Relaxed surfaces of Rb4Y2HfCaO8 (Cmce)

Miller indices refer to the conventional cell with roughly a = 6.9 Å, b = 11.9 Å, c = 12.9 Å. A slab's termination, or an adsorbate's site, needn't be the most stable one. Unless it was free, the lattice is the bulk crystal's, which may come from another functional.

A (001) slab (2 Ca, 2 Hf, 16 O, 8 Rb and 4 Y atoms), relaxed in r2SCAN+rVV10:
32
Lattice="6.8253 0 0 -3.3668 5.9371 0 0 0 28.7724" pbc="T T F"
Rb 0.044 3.774 8.189
Rb 3.449 4.02 8.241
O 1.69 4.736 10.019
O -1.604 4.847 9.982
O 0.135 2.141 10.131
O 3.321 2.12 10.079
Ca 0.001 0.031 11.121
Y 3.414 0.039 11.074
Hf 1.729 2.962 11.221
Y 5.144 2.961 11.237
O 5.051 0.999 12.299
O 1.777 1.141 12.278
O 0.14 3.94 12.311
O 3.316 3.856 12.329
Rb -1.686 4.965 14.348
Rb 0.017 1.998 14.417
Rb 3.41 1.996 14.425
Rb 1.747 4.967 14.356
O 1.587 0.887 16.443
O 5.236 0.971 16.461
O -0.045 3.967 16.473
O 3.506 4.11 16.494
Y 0.048 5.929 17.536
Hf 3.458 5.93 17.552
Y -1.682 3.007 17.699
Ca 1.731 3 17.652
O 1.864 5.11 18.641
O -1.775 5.088 18.693
O -0.039 1.768 18.754
O 3.492 1.879 18.79
Rb 1.72 1.052 20.531
Rb 5.14 0.806 20.584

A (010) slab (4 Ca, 4 Hf, 32 O, 16 Rb and 8 Y atoms), relaxed in r2SCAN+rVV10 with the first 30 atoms held:
64
Lattice="6.8709 0 0 0 12.8445 0 0 0 28.6615" pbc="T T F"
Rb 0 9.619 11.837
Rb 3.435 9.647 11.837
O 3.435 1.152 11.934
O 0 5.271 11.934
Y 1.718 0 12.842
Y 5.153 0 12.842
Y 1.718 6.422 12.842
Y 5.153 6.422 12.842
Rb 0 3.197 13.848
Rb 3.435 3.225 13.848
O 3.435 7.574 13.75
O 0 11.693 13.75
O 0 7.547 13.949
O 3.435 11.72 13.949
Rb 1.718 9.633 14.814
Rb 5.153 9.633 14.814
O 1.893 1.121 14.85
O 4.978 1.121 14.85
O 1.542 5.301 14.85
O 5.329 5.301 14.85
Ca 0 0 15.791
Hf 3.435 0 15.791
Hf 0 6.422 15.791
Ca 3.435 6.422 15.791
O 1.542 7.543 16.732
O 5.329 7.543 16.732
O 1.893 11.724 16.732
O 4.978 11.724 16.732
Rb 1.718 3.211 16.768
Rb 5.153 3.211 16.768
Rb 0 3.155 7.826
Rb 3.435 3.268 7.826
O 1.499 1.209 9.059
O 5.372 1.209 9.059
O 1.936 5.213 9.059
O 4.934 5.213 9.059
Ca 3.435 0.118 9.894
Ca 0 6.304 9.894
Hf 0 0.219 10.046
Hf 3.435 6.203 10.046
O 1.899 7.436 10.831
O 4.971 7.436 10.831
O 1.536 11.831 10.831
O 5.335 11.831 10.831
Rb 1.718 3.211 10.918
Rb 5.153 3.211 10.918
O 0 1.201 11.803
O 3.435 5.221 11.803
O 3.435 1.046 17.6
O 0 5.377 17.6
Rb 0 9.637 17.682
Rb 3.435 9.63 17.682
O 0 1.095 17.882
O 3.435 5.328 17.882
Y 1.726 6.546 18.664
Y 5.145 6.546 18.664
Y 1.709 12.721 18.664
Y 5.162 12.721 18.664
O 3.435 7.708 19.549
O 0 11.559 19.549
O 0 7.575 19.665
O 3.435 11.691 19.665
Rb 1.718 9.633 20.826
Rb 5.153 9.633 20.826

A (001) slab (4 Ca, 4 Hf, 32 O, 16 Rb and 8 Y atoms), relaxed in r2SCAN+rVV10 with the first 36 atoms held:
64
Lattice="6.8253 0 0 -3.3668 5.9371 0 0 0 41.6169" pbc="T T F"
Rb 0.02 1.976 14.386
Rb 3.409 1.99 14.4
Rb 1.749 4.945 14.386
Rb -1.688 4.959 14.372
O -0.034 3.996 16.446
O 1.589 0.859 16.477
O 5.234 0.927 16.473
O 3.495 4.131 16.477
Hf 0 0 17.597
Y 3.413 0 17.597
Y -1.683 2.969 17.597
Ca 1.729 2.969 17.597
O -0.037 1.806 18.718
O 3.493 1.941 18.749
O -1.775 5.01 18.722
O 1.869 5.078 18.718
Rb 1.709 0.992 20.808
Rb 5.146 0.978 20.822
Rb 0.05 3.947 20.794
Rb 3.438 3.961 20.808
O 3.321 2.041 22.895
O 0.14 2.109 22.899
O 1.692 4.775 22.899
O -1.603 4.91 22.868
Ca 0 0 24.02
Y 3.413 0 24.02
Y -1.683 2.969 24.02
Hf 1.729 2.969 24.02
O 1.766 1.162 25.14
O 3.319 3.828 25.14
O 0.138 3.896 25.144
O 5.062 1.027 25.171
Rb 0.02 1.976 27.231
Rb 3.409 1.99 27.245
Rb 1.749 4.945 27.231
Rb -1.688 4.959 27.217
Rb 0.045 3.772 8.186
Rb 3.451 4.015 8.24
O 1.691 4.732 10.018
O -1.602 4.843 9.981
O 0.137 2.135 10.127
O 3.323 2.111 10.077
Ca 0.002 0.024 11.122
Y 3.416 0.031 11.077
Hf 1.73 2.957 11.217
Y 5.145 2.955 11.232
O 5.053 0.996 12.301
O 1.777 1.138 12.279
O 3.318 3.848 12.324
O 0.141 3.93 12.31
O 1.589 0.879 29.293
O 5.237 0.961 29.307
O -0.044 3.964 29.315
O 3.507 4.106 29.338
Y 0.049 5.924 30.385
Hf 3.459 5.926 30.4
Y -1.68 2.999 30.54
Ca 1.731 2.993 30.495
O -1.773 5.08 31.54
O 1.866 5.103 31.49
O -0.038 1.763 31.599
O 3.494 1.874 31.636
Rb 5.141 0.803 33.431
Rb 1.722 1.047 33.377
